Relaxed point defects in Ba4VN4 (P-1)

Each is one defect in a periodic cell, named by the atoms that it adds and removes. Nearby atoms may have rearranged, and its site needn't be the most stable one. Unless it was free, the lattice is the bulk crystal's, which may come from another functional.

N in place of one V atom (Ba24N25V5, charge +1, atomic moments summing to 0.3 μB), loosely relaxed in r2SCAN:
54
Lattice="-4.1962 2.8031 9.1228 -9.173 -6.7069 0.015 6.6316 -3.9749 9.1525" pbc="T T T"
N -9.243 -6.582 1.919
Ba -2.992 -1.589 3.299
N 1.526 -1.679 3.739
Ba -6.683 -3.711 3.767
N -4.102 -3.959 3.85
Ba -0.301 -3.781 4.207
Ba -9.059 -6.646 5.119
N -1.672 -1.848 5.691
Ba 2.474 -2.942 5.961
Ba -4.109 -3.216 6.341
N -6.79 -4.272 6.622
V -7.551 -2.634 6.884
V -3.482 -9.083 7.087
N -0.11 -3.993 7.097
V -0.895 -2.356 7.28
N -6.351 -1.414 7.582
N 0.354 -1.073 7.642
N -2.495 -7.644 7.658
Ba -5.419 -6.516 7.818
Ba -2.827 0.235 7.845
N -9.06 -2.731 7.919
N 4.246 -2.604 8.19
N -2.204 -2.463 8.598
Ba -8.415 -5.294 8.895
Ba -1.705 -5.25 8.927
Ba -0.804 -9.348 9.225
Ba 1.624 -2.822 9.442
Ba -4.839 -2.565 9.597
N 2.31 -5.602 9.668
N 1.03 -5.687 10.01
N -4.31 -5.238 9.991
N 0.392 -6.839 10.052
N -10.893 -5.138 10.132
Ba -8.003 -1.575 10.158
Ba -3.988 -8.191 10.53
N -6.618 -6.983 10.523
N -4.167 -0.04 10.568
Ba -1.482 -1.199 10.962
V -5.748 -5.47 11.098
N -6.851 -4.05 11.055
V -3.253 1.436 11.151
Ba -2.606 -4.705 12.36
Ba -9.373 -4.429 12.399
N -5.108 -5.742 12.832
Ba -6.986 -7.721 13.183
N -2.205 -2.523 13.701
Ba -6.502 -3.876 14.097
N -1.461 -5.935 14.41
N -8.316 -5.822 14.522
Ba 0.134 -3.77 14.561
Ba -4.102 -7.016 14.981
N -6.67 -7.8 16.202
Ba -2.921 -3.663 16.261
Ba 0.753 -2.308 18.125

N in place of one V atom (Ba24N25V5, charge -3, atomic moments summing to 0.4 μB), loosely relaxed in r2SCAN:
54
Lattice="-4.1962 2.8031 9.1228 -9.173 -6.7069 0.015 6.6316 -3.9749 9.1525" pbc="T T T"
Ba -7.462 -5.457 0.164
N -0.111 -0.058 2.019
Ba -2.654 -0.899 3.335
N 1.534 -1.936 3.685
Ba -0.406 -3.805 4.052
Ba -8.666 -6.598 4.993
N -4.441 -0.752 5.127
N -1.418 -1.877 5.476
Ba -4.077 -3.077 6.057
Ba 2.371 -2.923 6.174
N -0.089 -4.082 6.937
V -7.592 -2.54 7.07
V -0.854 -2.441 7.104
V -3.587 -9.301 7.164
N -6.539 -4.023 7.236
Ba -2.944 0.186 7.241
N 0.419 -1.23 7.644
N -2.677 -7.823 7.768
Ba -5.393 -6.56 7.909
N -6.788 -1.146 7.925
N -9.14 -2.832 8.005
N -2.338 -2.587 8.216
N 4.147 -2.804 8.263
Ba -8.458 -5.345 8.859
Ba -1.712 -5.336 8.858
Ba -5.948 1.41 9.057
Ba -4.989 -2.741 9.399
Ba 1.423 -3.038 9.694
N 0.276 -7.033 9.907
N 0.87 -5.751 9.928
N 2.261 -5.668 10.026
N -4.309 -5.372 10.104
N -10.914 -5.206 10.133
Ba -8.166 -1.657 10.289
Ba -3.964 -8.288 10.55
N -6.728 -7.06 10.54
Ba -1.512 -1.338 10.459
N -4.199 -0.216 10.545
V -5.825 -5.591 11.149
N -6.865 -4.112 11.098
V -3.265 1.262 11.114
N -0.415 -3.308 12.002
Ba -9.355 -4.853 12.34
Ba -2.766 -4.673 12.42
Ba 0.38 -6.071 12.502
N -5.279 -5.928 12.858
Ba 2.066 -1.279 13.149
Ba -6.529 -4.139 14.25
N -8.402 -6.094 14.599
N -1.533 -5.888 14.556
Ba 0.112 -3.55 14.751
Ba -4.088 -7.019 15.001
N 2.407 -1.301 16.216
Ba -2.808 -3.821 16.619
